Relaxed structures: Sr2Pd3AsP2

One point defect at a time was put into Sr2Pd3AsP2: Sr-on-Pd antisite (site 1 of 4); As interstitial. The perfect cell has 32 atoms. Its lattice was held, and the atoms relaxed.

A neutral Sr-on-Pd antisite (site 1 of 4) in Sr2Pd3AsP2 (Immm), 32-atom cell, relaxed in r2SCAN:
{"group": "C2/m", "cell": {"a": 6.029, "b": 34.795, "c": 6.029, "beta": 90.68}, "sites": [["As", "8j", 0.2248, 0.4527, 0.2753], ["P", "4g", 0, 0.2866, 0], ["P", "4g", 0, 0.3503, 0], ["P", "4h", 0, 0.15, 0.5], ["P", "4h", 0, 0.2139, 0.5], ["Pd", "2b", 0, 0.5, 0], ["Pd", "2c", 0, 0, 0.5], ["Pd", "2d", 0, 0.5, 0.5], ["Pd", "8j", 0.2452, 0.3821, 0.2555], ["Pd", "8j", 0.2493, 0.2492, 0.7529], ["Sr", "2a", 0, 0, 0], ["Sr", "4g", 0, 0.1809, 0], ["Sr", "4h", 0, 0.3186, 0.5], ["Sr", "8j", 0.249, 0.0819, 0.2492]]}

A neutral Sr-on-Pd antisite (site 1 of 4) in Sr2Pd3AsP2 (Immm), 32-atom cell, relaxed in PBEsol:
{"group": "C2/m", "cell": {"a": 5.965, "b": 34.508, "c": 5.965, "beta": 90.61}, "sites": [["As", "8j", 0.2241, 0.4529, 0.2761], ["P", "4g", 0, 0.2864, 0], ["P", "4g", 0, 0.3508, 0], ["P", "4h", 0, 0.1495, 0.5], ["P", "4h", 0, 0.2141, 0.5], ["Pd", "2b", 0, 0.5, 0], ["Pd", "2c", 0, 0, 0.5], ["Pd", "2d", 0, 0.5, 0.5], ["Pd", "8j", 0.245, 0.3823, 0.2557], ["Pd", "8j", 0.2495, 0.2491, 0.7523], ["Sr", "2a", 0, 0, 0], ["Sr", "4g", 0, 0.1807, 0], ["Sr", "4h", 0, 0.3188, 0.5], ["Sr", "8j", 0.2479, 0.0817, 0.248]]}

A neutral As interstitial in Sr2Pd3AsP2 (Immm), 32-atom cell, relaxed in r2SCAN:
33
Lattice="-4.2379 4.2885 0 -4.2379 -4.2885 0 -2.1189 2.1443 17.3973" pbc="T T T"
Pd -4.275 -0.01 0.129
Pd -0.135 0.031 0.143
Pd -2.175 2.105 0.147
Pd -2.22 -2.085 0.154
As -4.29 -2.126 1.582
As -4.283 2.166 1.573
Sr -6.371 0.035 2.655
Sr -2.136 0.029 2.696
Pd -4.166 -2.099 4.032
Pd -4.176 2.196 4.024
P -6.281 -2.081 5.108
P -6.278 2.196 5.131
Sr -8.351 0.069 6.21
Sr -4.115 0.071 6.199
P -6.213 -2.088 7.316
P -6.221 2.229 7.354
Pd -4.109 -2.038 8.604
Pd -6.169 0.02 8.613
Pd -4.047 2.266 8.556
Pd -6.204 4.388 8.605
P -8.244 0.156 9.831
P -4.091 0.051 9.899
Sr -5.994 2.298 10.87
Sr -6.274 -2.134 11.136
P -8.227 0.178 12.042
P -4.353 0.179 12.133
Pd -7.842 2.401 12.847
Pd -6.332 0.093 13.447
As -6.397 4.335 13.606
Sr -4.313 2.192 14.797
Sr -8.662 2.117 15.377
As -6.437 0.034 15.996
As -6.491 4.268 16.166

A neutral As interstitial in Sr2Pd3AsP2 (Immm), 32-atom cell, relaxed in PBEsol:
33
Lattice="-4.1952 4.2403 0 -4.1952 -4.2403 0 -2.0976 2.1201 17.2539" pbc="T T T"
Pd -4.211 -0.012 0.135
Pd -0.115 0.024 0.143
Pd -2.141 2.074 0.145
Pd -2.178 -2.059 0.156
As -4.24 -2.108 1.569
As -4.23 2.139 1.558
Sr -6.3 0.032 2.631
Sr -2.11 0.026 2.677
Pd -4.128 -2.077 3.996
Pd -4.138 2.17 3.989
P -6.221 -2.056 5.054
P -6.22 2.168 5.078
Sr -4.081 0.068 6.145
Sr -8.278 0.067 6.154
P -6.159 -2.057 7.264
P -6.167 2.205 7.302
Pd -4.074 -2.016 8.53
Pd -6.132 0.042 8.542
Pd -4.023 2.217 8.49
Pd -6.153 4.342 8.544
P -8.195 0.144 9.753
P -4.061 0.061 9.795
Sr -5.955 2.265 10.785
Sr -6.225 -2.089 11.037
P -8.186 0.163 11.994
P -4.313 0.208 12.032
Pd -7.792 2.387 12.741
Pd -6.268 0.096 13.344
As -6.27 4.288 13.439
Sr -4.24 2.154 14.69
Sr -8.547 2.094 15.261
As -6.354 0.029 15.871
As -6.396 4.215 16.016
